Relaxed crystal structures

BaMn2O4 (Pbcn), relaxed in r2SCAN:
{"group": "Pbcn", "cell": {"a": 5.449, "b": 6.146, "c": 11.784}, "sites": [["Ba", "4c", 0, 0.0899, 0.25], ["Mn", "8d", 0.0959, 0.2874, 0.5114], ["O", "8d", 0.1633, 0.389, 0.0881], ["O", "8d", 0.1655, 0.2019, 0.8948]]}
